Relaxed structures from a DFT study of these cases:
- Cl on S's site with added H near the interface of amorphous HfO2 on monolayer MoS2
- Cl on S's site near the interface of amorphous HfO2 on monolayer MoS2

They can include metastable forms and reference structures, such as a clean host or a free molecule. Learned potentials proposed many of the starting structures, and made any amorphous part.

A periodic cell (ClH9Hf46Mo16O96S31, charge -2), relaxed in r2SCAN+rVV10:
199
Lattice="12.6898 0 0 0 10.9897 0 0 0 19.6023" pbc="T T T"
S 4.293 1.084 1.397
S 7.507 1.088 1.41
S 2.641 3.875 1.411
S 5.904 3.861 1.375
S 5.918 9.27 1.434
S 10.693 1.119 1.549
S 9.098 3.859 1.484
S 12.238 3.856 1.489
S 1.123 6.642 1.475
S 4.263 6.61 1.455
S 7.511 6.604 1.467
S 10.67 6.627 1.497
S 12.258 9.392 1.533
S 1.222 1.04 1.605
S 9.088 9.373 1.551
S 2.726 9.452 1.563
Mo 4.254 2.95 2.846
Mo 5.857 0.108 2.888
Mo 7.453 2.933 2.971
Mo 1.145 2.955 3.041
Mo 2.704 5.68 3.006
Mo 5.887 5.667 2.971
Mo 9.069 5.69 3.036
Mo 12.252 5.698 3.044
Mo 4.336 8.427 3.021
Mo 7.47 8.412 3.04
Mo 9.052 0.224 3.057
Mo 12.236 0.196 3.122
Mo 10.659 2.967 3.07
Mo 1.138 8.428 3.065
Mo 10.677 8.442 3.071
Mo 2.933 0.279 3.199
S 7.338 1.099 4.523
S 2.788 3.812 4.535
S 5.814 3.782 4.485
S 4.322 6.575 4.545
S 1.168 1.125 4.644
S 9.01 3.855 4.579
S 12.263 3.884 4.602
S 1.163 6.584 4.607
S 7.448 6.57 4.57
S 10.651 6.596 4.607
S 2.755 9.309 4.625
S 9.043 9.348 4.589
S 12.269 9.34 4.627
S 5.875 9.377 4.58
S 10.612 1.153 4.658
Cl 4.086 0.83 5.67
H 2.665 2.552 6.406
H 8.976 10.157 6.647
H 11.418 7.571 6.77
H 8.967 3.475 7.119
O 12.193 7.644 7.345
O 11.977 10.802 7.262
Hf 10.716 1.266 7.447
O 2.617 2.5 7.375
H 6.279 5.551 7.399
O 9.208 10.779 7.353
O 12.055 2.665 7.456
O 6.71 6.396 7.599
O 1.548 4.876 7.682
O 3.656 6.662 7.724
O 8.93 2.92 7.921
O 5.341 3.956 7.861
O 1.964 9.882 7.945
O 4.367 9.859 7.916
Hf 3.181 0.599 8.224
Hf 3.585 4.757 8.318
O 5.208 1.188 8.369
O 11.06 5.09 8.368
Hf 0.023 9.418 8.377
Hf 0.931 3.051 8.539
O 7.605 9.045 8.523
Hf 0.101 5.999 8.568
Hf 6.644 2.692 8.675
Hf 3.292 8.302 8.661
Hf 6.04 10.299 8.886
O 1.315 7.652 9.084
O 1.188 1.205 9.226
O 7.56 0.761 9.253
Hf 7.243 7.106 9.292
O 10.484 0.826 9.387
O 9.168 6.525 9.446
O 10.774 8.941 9.425
Hf 9.159 10.137 9.395
O 7.518 4.524 9.59
Hf 9.652 4.487 9.624
O 5.349 8.156 9.625
O 2.947 3.299 9.69
O 0.585 4.434 9.966
O 3.78 5.606 10.215
O 3.254 0.212 10.258
O 0.489 9.848 10.338
O 12.24 6.676 10.484
O 6.024 2.634 10.555
O 11.201 3.29 10.59
O 3.098 8.367 10.781
O 5.885 10.651 10.822
O 8.507 8.633 10.877
O 8.638 2.752 10.988
Hf 10.267 7.454 10.957
Hf 1.272 0.624 11.155
O 6.561 6.318 11.154
Hf 0.91 8.09 11.189
O 8.953 0.032 11.314
Hf 10.39 1.646 11.284
Hf 4.674 7.058 11.32
Hf 7.193 1.159 11.435
O 10.301 5.435 11.398
Hf 3.035 4.098 11.53
Hf 6.916 4.255 11.589
Hf 12.238 4.804 11.707
Hf 4.109 10.281 11.849
O 1.573 5.496 12.023
O 1.871 2.379 12.121
O 11.697 8.398 12.143
O 12.134 0.858 12.156
O 4.976 4.327 12.345
O 5.282 8.701 12.508
O 2.128 10.339 12.468
Hf 8.334 9.398 12.781
O 6.954 2.521 13.05
O 9.361 7.493 13.009
O 1.568 7.981 13.043
O 4.604 0.715 13.051
O 8.281 4.767 13.051
O 3.823 6.637 13.164
O 7.217 10.982 13.195
O 9.892 1.805 13.273
O 12.375 3.662 13.396
O 10.03 9.944 13.525
O 12.244 6.24 13.644
O 2.869 4.113 13.735
Hf 1.871 6.178 14.021
Hf 11.266 0.475 14.115
Hf 11.133 8.05 14.08
Hf 1.403 2.687 14.163
O 6.103 6.065 14.212
Hf 8.616 3.103 14.309
Hf 8.139 6.384 14.408
Hf 5.106 7.855 14.359
O 7.268 8.415 14.404
Hf 1.673 9.556 14.389
Hf 5.973 0.985 14.46
Hf 4.726 4.581 14.5
O 12.331 9.708 14.54
O 1.797 0.637 14.667
O 3.614 9.179 14.847
O 4.863 2.595 15.148
O 10.077 6.258 15.149
Hf 11.644 4.876 15.2
O 1.016 4.672 15.342
O 12.529 1.851 15.351
O 1.396 7.641 15.386
O 10.272 3.361 15.472
O 7.885 4.624 15.513
O 3.518 5.958 15.504
O 7.597 1.885 15.562
O 5.772 10.377 15.629
O 10.275 0.634 15.784
O 10.034 8.791 15.849
O 2.333 2.693 16.12
O 12.062 6.631 16.443
O 5.321 7.907 16.383
O 7.942 7.027 16.475
O 5.372 4.609 16.592
Hf 7.153 8.986 16.616
O 1.703 9.774 16.643
Hf 1.352 0.816 16.726
Hf 3.966 9.617 16.855
Hf 11.304 2.18 17.048
Hf 4.304 2.553 17.111
Hf 10.245 7.209 17.127
O 8.165 10.629 17.085
O 11.915 4.175 17.17
O 3.413 0.627 17.276
Hf 1.307 4.083 17.319
Hf 7.293 5.163 17.345
Hf 0.896 7.832 17.271
Hf 10.337 10.283 17.326
O 12.148 0.216 17.398
Hf 7.808 1.628 17.548
Hf 3.886 6.103 17.491
O 1.707 6.028 17.844
O 3.126 8.024 17.792
O 5.857 1.645 17.911
O 11.671 8.572 17.919
O 0.62 2.301 18.011
O 3.335 4.11 18.035
O 7.908 3.513 18.115
O 5.718 9.612 18.107
O 9.821 1.35 18.166
O 9.255 5.726 18.203
O 9.01 8.626 18.21
O 5.776 6.185 18.48
H 5.874 10.475 18.523
H 9.618 5.005 18.732
H 8.924 8.633 19.179
H 5.942 6.732 19.257

A periodic cell (ClH9Hf46Mo16O96S31, charge -4), relaxed in r2SCAN+rVV10:
199
Lattice="12.6898 0 0 0 10.9897 0 0 0 19.6023" pbc="T T T"
S 4.401 1.179 1.44
S 7.608 1.17 1.405
S 6.004 3.947 1.395
S 6.034 9.374 1.44
S 10.821 1.207 1.536
S 9.22 3.937 1.471
S 12.383 3.93 1.51
S 2.773 3.955 1.457
S 1.255 6.715 1.489
S 4.378 6.699 1.482
S 7.618 6.69 1.453
S 10.797 6.701 1.481
S 9.216 9.461 1.518
S 12.394 9.478 1.527
S 1.355 1.135 1.641
S 2.849 9.546 1.585
Mo 5.974 0.198 2.913
Mo 4.378 3.04 2.897
Mo 9.174 0.303 3.033
Mo 7.575 3.022 2.963
Mo 2.828 5.76 3.038
Mo 6.011 5.758 2.984
Mo 9.187 5.774 3.017
Mo 12.373 5.779 3.049
Mo 4.462 8.516 3.033
Mo 7.602 8.505 3.023
Mo 10.795 8.527 3.047
Mo 12.348 0.279 3.125
Mo 1.278 3.042 3.089
Mo 10.779 3.048 3.068
Mo 1.259 8.503 3.072
Mo 3.057 0.366 3.248
S 7.482 1.194 4.511
S 5.96 3.878 4.507
S 10.712 1.227 4.649
S 2.912 3.904 4.603
S 9.132 3.944 4.569
S 12.368 3.97 4.62
S 1.273 6.667 4.625
S 4.453 6.667 4.566
S 7.586 6.668 4.562
S 10.758 6.686 4.588
S 2.869 9.376 4.643
S 6.009 9.447 4.585
S 9.175 9.437 4.575
S 12.38 9.415 4.62
S 1.264 1.199 4.675
Cl 4.167 0.908 5.602
H 11.368 7.587 6.802
H 6.863 10.918 6.942
H 8.97 3.481 7.122
H 8.194 10.797 7.061
O 11.901 10.741 7.254
O 2.517 2.436 7.414
O 11.963 2.646 7.385
H 6.229 5.548 7.378
O 12.158 7.632 7.359
O 9.162 10.763 7.367
Hf 10.662 1.213 7.464
O 6.738 6.36 7.543
O 1.47 4.865 7.64
O 3.583 6.587 7.693
O 5.303 3.97 7.824
O 8.89 2.918 7.914
O 4.313 9.834 7.868
O 1.909 9.868 7.928
Hf 3.107 0.663 8.174
Hf 3.496 4.653 8.261
O 5.1 1.253 8.377
Hf 0.894 2.97 8.425
O 11.005 5.07 8.364
Hf 0.006 9.403 8.388
Hf 6.591 2.691 8.647
Hf 0.063 5.956 8.562
Hf 3.271 8.255 8.616
O 7.579 8.994 8.592
Hf 6.05 10.377 8.596
O 1.287 7.615 9.08
O 7.55 0.826 9.27
O 0.995 1.169 9.254
Hf 7.184 7.072 9.267
O 10.488 0.783 9.42
O 10.732 8.906 9.447
Hf 9.131 10.111 9.403
O 9.12 6.491 9.468
O 7.468 4.504 9.576
Hf 9.605 4.461 9.62
O 5.261 7.977 9.554
O 2.929 3.26 9.722
O 0.562 4.386 9.934
O 3.146 0.25 10.223
O 3.701 5.576 10.191
O 0.451 9.801 10.364
O 5.973 2.634 10.539
O 12.206 6.636 10.485
O 11.153 3.263 10.583
O 5.831 10.628 10.671
O 3.07 8.369 10.753
O 8.493 8.601 10.911
O 8.598 2.756 11.009
Hf 10.23 7.421 10.958
Hf 1.219 0.61 11.149
O 6.529 6.283 11.164
Hf 0.892 8.043 11.174
O 8.898 0.016 11.316
Hf 10.327 1.63 11.286
Hf 4.633 7.005 11.276
Hf 7.093 1.102 11.369
O 10.272 5.402 11.407
Hf 2.988 4.086 11.509
Hf 6.882 4.22 11.574
Hf 12.21 4.759 11.656
Hf 4.094 10.266 11.714
O 1.522 5.491 12.016
O 1.805 2.369 12.13
O 12.077 0.84 12.177
O 11.67 8.353 12.151
O 4.934 4.313 12.341
O 5.24 8.677 12.461
O 2.127 10.326 12.458
Hf 8.308 9.379 12.776
O 4.594 0.685 12.963
O 6.91 2.483 13.038
O 9.334 7.464 13.03
O 1.548 7.961 13.033
O 8.236 4.745 13.056
O 3.789 6.611 13.174
O 7.153 10.937 13.158
O 9.85 1.776 13.289
O 12.326 3.657 13.395
O 10.004 9.921 13.526
O 2.816 4.1 13.729
O 12.223 6.233 13.68
Hf 1.821 6.157 14.014
Hf 11.232 0.449 14.109
Hf 1.353 2.676 14.149
Hf 11.109 8.024 14.076
O 6.062 6.057 14.225
Hf 8.566 3.069 14.289
Hf 5.073 7.86 14.312
Hf 5.917 0.964 14.406
Hf 8.101 6.358 14.402
O 7.233 8.396 14.397
Hf 1.652 9.548 14.353
Hf 4.677 4.573 14.476
O 12.309 9.686 14.539
O 1.763 0.624 14.66
O 3.574 9.154 14.85
O 4.811 2.574 15.116
Hf 11.6 4.848 15.194
O 10.039 6.23 15.163
O 12.488 1.826 15.348
O 0.969 4.646 15.345
O 1.359 7.628 15.38
O 7.546 1.85 15.544
O 10.223 3.333 15.471
O 7.848 4.596 15.509
O 3.452 5.907 15.513
O 5.732 10.363 15.609
O 10.235 0.606 15.787
O 9.995 8.769 15.853
O 2.292 2.671 16.116
O 5.279 7.886 16.354
O 12.028 6.6 16.46
O 7.899 7.002 16.471
O 5.334 4.576 16.58
Hf 7.107 8.958 16.593
O 1.673 9.756 16.644
Hf 1.315 0.793 16.715
Hf 3.926 9.59 16.843
Hf 11.259 2.153 17.04
Hf 4.267 2.536 17.084
Hf 10.21 7.186 17.126
O 8.119 10.598 17.09
O 11.871 4.145 17.168
O 3.38 0.607 17.263
Hf 1.265 4.059 17.313
Hf 7.259 5.133 17.335
Hf 0.863 7.811 17.261
Hf 10.297 10.259 17.329
O 12.111 0.192 17.394
Hf 7.766 1.6 17.527
Hf 3.845 6.073 17.477
O 1.669 6.002 17.844
O 3.09 7.995 17.785
O 5.819 1.64 17.899
O 11.637 8.556 17.916
O 0.583 2.276 18.006
O 3.296 4.082 18.028
O 7.885 3.485 18.101
O 5.676 9.564 18.096
O 9.78 1.319 18.163
O 9.216 5.708 18.203
O 8.974 8.596 18.213
O 5.74 6.154 18.466
H 5.843 10.4 18.555
H 9.571 4.992 18.747
H 8.891 8.593 19.18
H 5.886 6.674 19.266

A periodic cell (ClH9Hf46Mo16O96S31, charge -4), relaxed in r2SCAN+rVV10:
199
Lattice="12.6898 0 0 0 10.9897 0 0 0 19.6023" pbc="T T T"
S 7.958 1.389 1.341
S 11.192 1.46 1.437
S 0.121 4.17 1.442
S 6.369 4.245 1.411
S 7.958 6.926 1.435
S 11.19 6.908 1.392
S 0.106 9.685 1.407
S 9.584 9.7 1.398
S 1.694 1.429 1.505
S 4.776 1.437 1.546
S 9.542 4.142 1.471
S 3.281 4.17 1.544
S 1.676 6.929 1.463
S 3.254 9.71 1.523
S 6.367 9.777 1.547
S 4.806 6.981 1.56
Mo 9.566 0.538 2.938
Mo 11.183 8.763 2.93
Mo 0.062 0.51 3.003
Mo 6.464 0.697 3.044
Mo 7.861 3.187 2.983
Mo 4.961 3.273 3.021
Mo 11.205 3.287 2.996
Mo 0.074 6.006 2.989
Mo 6.42 6.024 3.045
Mo 9.587 6.039 2.96
Mo 1.642 8.752 3.021
Mo 8.009 8.755 2.971
Mo 3.177 0.49 3.134
Mo 1.65 3.248 3.067
Mo 3.234 6.028 3.065
Mo 4.791 8.779 3.102
S 11.109 1.437 4.532
S 9.525 4.165 4.496
S 11.153 6.942 4.496
S 0.035 9.654 4.534
S 9.598 9.678 4.468
S 1.561 1.421 4.608
S 0.054 4.207 4.581
S 3.304 4.156 4.595
S 1.62 6.92 4.59
S 4.836 6.923 4.626
S 8.029 6.946 4.555
S 3.176 9.627 4.641
S 6.46 9.751 4.56
S 8.085 1.448 4.652
S 6.453 4.193 4.664
Cl 4.638 1.238 5.056
H 11.488 7.463 6.653
H 8.669 10.217 6.656
H 6.94 1.979 6.815
H 9.034 3.364 7.163
O 2.377 2.087 7.303
H 6.191 5.508 7.281
O 11.839 10.69 7.284
O 11.971 2.573 7.359
O 12.156 7.543 7.353
O 9.103 10.709 7.359
Hf 10.602 1.215 7.453
O 6.602 6.343 7.55
O 1.455 4.778 7.625
O 3.516 6.656 7.643
O 5.149 3.945 7.782
O 4.195 9.806 7.863
O 9.124 2.869 7.996
O 1.798 9.778 8.015
Hf 2.968 0.534 8.349
Hf 3.438 4.764 8.259
O 4.966 1.106 8.414
Hf 0.909 2.872 8.376
O 10.951 5.038 8.385
Hf 12.543 9.314 8.409
Hf 6.397 2.611 8.505
O 7.446 8.985 8.492
Hf 0.014 5.863 8.584
Hf 3.151 8.238 8.673
Hf 5.867 10.242 8.862
O 1.209 7.52 9.14
Hf 7.097 7.058 9.249
O 7.394 0.644 9.28
O 0.931 1.129 9.34
O 10.356 0.725 9.396
O 8.993 6.407 9.443
O 10.609 8.828 9.428
Hf 9.002 10.064 9.385
O 7.386 4.338 9.521
O 2.881 3.224 9.615
Hf 9.515 4.37 9.585
O 5.188 8.073 9.599
O 0.518 4.288 9.947
O 3.547 5.595 10.164
O 3.041 0.172 10.366
O 0.325 9.721 10.386
O 12.09 6.558 10.48
O 5.863 2.506 10.572
O 11.05 3.182 10.587
O 2.968 8.308 10.818
O 5.671 10.551 10.806
Hf 10.105 7.338 10.943
O 8.331 8.525 10.855
O 8.487 2.649 11.049
O 6.399 6.189 11.062
Hf 1.067 0.521 11.219
Hf 0.767 7.961 11.209
Hf 10.215 1.549 11.296
Hf 4.531 6.948 11.312
O 8.805 10.912 11.319
Hf 7.005 1.06 11.393
Hf 2.819 4.022 11.443
O 10.161 5.33 11.399
Hf 6.749 4.115 11.514
Hf 12.093 4.681 11.647
Hf 3.926 10.16 11.876
O 1.396 5.451 12.007
O 1.685 2.308 12.117
O 11.945 0.759 12.214
O 11.526 8.268 12.151
O 4.772 4.277 12.264
O 5.159 8.585 12.499
O 1.954 10.228 12.521
Hf 8.157 9.292 12.763
O 8.092 4.66 13.032
O 9.18 7.384 12.996
O 4.413 0.559 13.124
O 6.76 2.413 13.069
O 3.65 6.56 13.149
O 1.404 7.888 13.073
O 7.032 10.868 13.178
O 9.72 1.684 13.301
O 12.215 3.592 13.389
O 9.848 9.826 13.542
O 2.685 4.031 13.7
O 12.098 6.165 13.686
Hf 1.693 6.078 14.017
Hf 11.078 0.356 14.146
Hf 10.951 7.943 14.081
Hf 1.224 2.602 14.159
O 5.93 5.957 14.174
Hf 8.431 2.994 14.292
Hf 4.936 7.746 14.349
Hf 4.554 4.466 14.434
Hf 7.963 6.267 14.386
O 7.101 8.306 14.404
Hf 1.511 9.452 14.42
Hf 5.821 0.871 14.469
O 12.159 9.584 14.563
O 1.61 0.54 14.682
O 3.467 9.096 14.868
O 4.688 2.494 15.113
O 9.907 6.165 15.144
Hf 11.473 4.778 15.193
O 0.847 4.571 15.348
O 12.347 1.762 15.35
O 1.263 7.536 15.415
O 10.098 3.268 15.461
O 7.713 4.517 15.499
O 3.359 5.844 15.47
O 7.442 1.771 15.577
O 5.626 10.292 15.708
O 10.101 0.524 15.82
O 9.829 8.698 15.884
O 2.155 2.598 16.116
O 11.894 6.544 16.45
O 5.161 7.784 16.359
O 7.766 6.896 16.466
O 5.204 4.497 16.555
Hf 7.011 8.857 16.637
Hf 1.19 0.722 16.731
O 1.554 9.679 16.67
Hf 3.837 9.524 16.882
Hf 11.127 2.081 17.049
Hf 4.141 2.482 17.082
Hf 10.072 7.109 17.127
O 8.005 10.514 17.126
O 11.737 4.081 17.168
O 3.261 0.535 17.279
Hf 1.126 3.989 17.324
Hf 7.132 5.043 17.338
Hf 0.73 7.738 17.284
O 11.99 0.115 17.395
Hf 3.723 6.001 17.446
Hf 10.166 10.185 17.391
Hf 7.641 1.51 17.574
O 1.533 5.935 17.842
O 2.977 7.917 17.794
O 5.695 1.635 17.907
O 11.49 8.482 17.93
O 0.446 2.205 18.012
O 3.155 4.021 18.016
O 7.824 3.407 18.074
O 9.677 1.228 18.19
O 9.079 5.652 18.221
O 8.802 8.494 18.234
O 5.584 9.329 18.166
O 5.588 6.039 18.462
H 9.428 4.966 18.81
H 5.796 9.889 18.931
H 8.647 8.306 19.17
H 5.666 6.564 19.277

A periodic cell (ClH9Hf46Mo16O96S31, charge -3, net moment 1 μB), relaxed in r2SCAN+rVV10:
199
Lattice="12.6898 0 0 0 10.9897 0 0 0 19.6023" pbc="T T T"
S 7.717 1.412 1.384
S 7.664 6.925 1.449
S 1.338 1.4 1.527
S 10.865 1.43 1.539
S 2.89 4.141 1.517
S 9.286 4.147 1.497
S 12.456 4.14 1.51
S 6.095 4.161 1.458
S 1.323 6.904 1.477
S 4.469 6.912 1.5
S 10.86 6.912 1.454
S 2.897 9.668 1.506
S 6.044 9.729 1.537
S 9.259 9.703 1.477
S 12.443 9.68 1.468
S 4.495 1.379 1.593
Mo 7.685 3.192 3.021
Mo 4.532 3.281 3.01
Mo 6.097 5.995 3.02
Mo 9.263 6.015 3.008
Mo 12.433 5.993 3.036
Mo 1.309 8.725 3.04
Mo 7.664 8.751 3.008
Mo 10.853 8.754 3.003
Mo 2.836 0.452 3.111
Mo 9.223 0.54 3.059
Mo 12.443 0.49 3.077
Mo 6.251 0.622 3.055
Mo 1.325 3.22 3.102
Mo 10.86 3.268 3.079
Mo 2.907 5.986 3.053
Mo 4.447 8.718 3.056
S 6.091 9.683 4.545
S 10.817 1.416 4.631
S 2.962 4.151 4.62
S 6.118 4.162 4.59
S 9.238 4.185 4.589
S 12.435 4.192 4.63
S 1.321 6.894 4.604
S 4.516 6.886 4.597
S 7.675 6.929 4.563
S 10.828 6.927 4.559
S 2.873 9.596 4.627
S 9.249 9.641 4.557
S 12.419 9.622 4.585
S 1.285 1.395 4.662
S 7.738 1.489 4.716
Cl 4.46 1.237 4.912
H 11.373 7.475 6.816
H 6.838 10.897 6.944
H 8.999 3.409 7.137
H 8.197 10.778 7.067
O 2.428 2.08 7.26
O 11.892 10.678 7.292
O 11.986 2.593 7.379
H 6.274 5.473 7.371
O 12.166 7.534 7.368
O 9.159 10.734 7.374
Hf 10.666 1.173 7.506
O 6.731 6.314 7.54
O 1.532 4.762 7.617
O 3.585 6.61 7.627
O 5.297 3.921 7.789
O 4.268 9.817 7.829
O 8.927 2.856 7.936
O 1.879 9.788 8.001
Hf 3.542 4.714 8.247
Hf 3.06 0.553 8.331
O 5.062 1.194 8.335
Hf 0.962 2.86 8.358
O 11.008 5.003 8.372
Hf 12.644 9.304 8.416
Hf 6.561 2.622 8.643
Hf 0.083 5.844 8.567
Hf 3.252 8.218 8.641
O 7.559 8.956 8.571
Hf 6.021 10.327 8.598
O 1.291 7.51 9.092
O 7.515 0.762 9.27
O 0.996 1.121 9.323
Hf 7.172 7.043 9.262
O 10.473 0.72 9.444
O 10.705 8.841 9.44
Hf 9.107 10.057 9.409
O 9.094 6.417 9.458
O 5.238 7.947 9.549
O 2.955 3.191 9.592
O 7.448 4.41 9.567
Hf 9.586 4.393 9.613
O 0.591 4.275 9.928
O 3.656 5.546 10.15
O 3.123 0.209 10.328
O 0.429 9.704 10.384
O 5.936 2.561 10.529
O 12.179 6.548 10.46
O 11.123 3.193 10.584
O 5.783 10.577 10.673
O 3.054 8.305 10.778
O 8.461 8.531 10.894
O 8.56 2.681 11.03
Hf 10.202 7.344 10.957
O 6.507 6.218 11.131
Hf 1.161 0.514 11.207
Hf 0.874 7.935 11.185
Hf 10.288 1.571 11.311
Hf 4.615 6.937 11.287
O 8.861 10.938 11.318
Hf 7.056 1.039 11.384
Hf 2.913 4.003 11.43
O 10.249 5.331 11.405
Hf 6.845 4.155 11.562
Hf 12.187 4.678 11.639
Hf 4.076 10.183 11.78
O 1.498 5.452 11.98
O 1.77 2.308 12.102
O 11.64 8.259 12.147
O 12.036 0.767 12.207
O 4.865 4.276 12.272
O 5.253 8.593 12.46
O 2.104 10.247 12.495
Hf 8.268 9.302 12.773
O 4.568 0.604 13.014
O 6.853 2.426 13.046
O 8.201 4.674 13.047
O 9.293 7.389 13.019
O 1.509 7.893 13.046
O 3.753 6.564 13.164
O 7.126 10.871 13.172
O 9.809 1.693 13.308
O 12.302 3.589 13.379
O 9.967 9.836 13.526
O 2.776 4.034 13.681
O 12.199 6.16 13.67
Hf 1.79 6.082 14.002
Hf 11.191 0.361 14.134
Hf 1.321 2.608 14.143
Hf 11.072 7.945 14.078
O 6.027 5.966 14.193
Hf 8.529 3.001 14.291
Hf 5.043 7.772 14.316
Hf 5.903 0.889 14.442
Hf 4.638 4.484 14.438
Hf 8.065 6.283 14.396
O 7.2 8.32 14.399
Hf 1.626 9.467 14.378
O 12.273 9.597 14.554
O 1.716 0.554 14.663
O 3.57 9.108 14.85
O 4.779 2.505 15.107
Hf 11.569 4.78 15.18
O 10.005 6.163 15.152
O 12.449 1.766 15.346
O 0.939 4.571 15.331
O 1.373 7.547 15.388
O 10.191 3.269 15.463
O 7.815 4.526 15.506
O 3.426 5.812 15.488
O 7.524 1.78 15.56
O 5.717 10.307 15.678
O 10.196 0.532 15.807
O 9.937 8.706 15.874
O 2.26 2.605 16.105
O 5.252 7.797 16.338
O 12.001 6.559 16.419
O 7.864 6.921 16.471
O 5.301 4.503 16.576
Hf 7.097 8.878 16.607
O 1.656 9.688 16.648
Hf 1.287 0.728 16.714
Hf 3.921 9.526 16.855
Hf 11.225 2.091 17.039
Hf 4.237 2.483 17.081
Hf 10.183 7.117 17.12
O 8.091 10.524 17.135
O 11.835 4.094 17.16
O 3.354 0.541 17.274
Hf 1.23 3.996 17.3
Hf 7.223 5.06 17.331
Hf 0.838 7.745 17.257
O 12.086 0.126 17.396
Hf 10.266 10.193 17.361
Hf 3.817 6.002 17.451
Hf 7.732 1.531 17.55
O 1.632 5.937 17.842
O 3.071 7.923 17.785
O 5.787 1.62 17.912
O 11.61 8.482 17.923
O 0.546 2.22 18.001
O 3.255 4.018 18.029
O 7.883 3.424 18.101
O 5.674 9.345 18.141
O 9.761 1.25 18.18
O 9.178 5.659 18.216
O 8.944 8.511 18.234
O 5.693 6.075 18.475
H 9.535 4.925 18.733
H 5.873 10.001 18.824
H 5.843 6.742 19.157
H 8.819 8.395 19.185
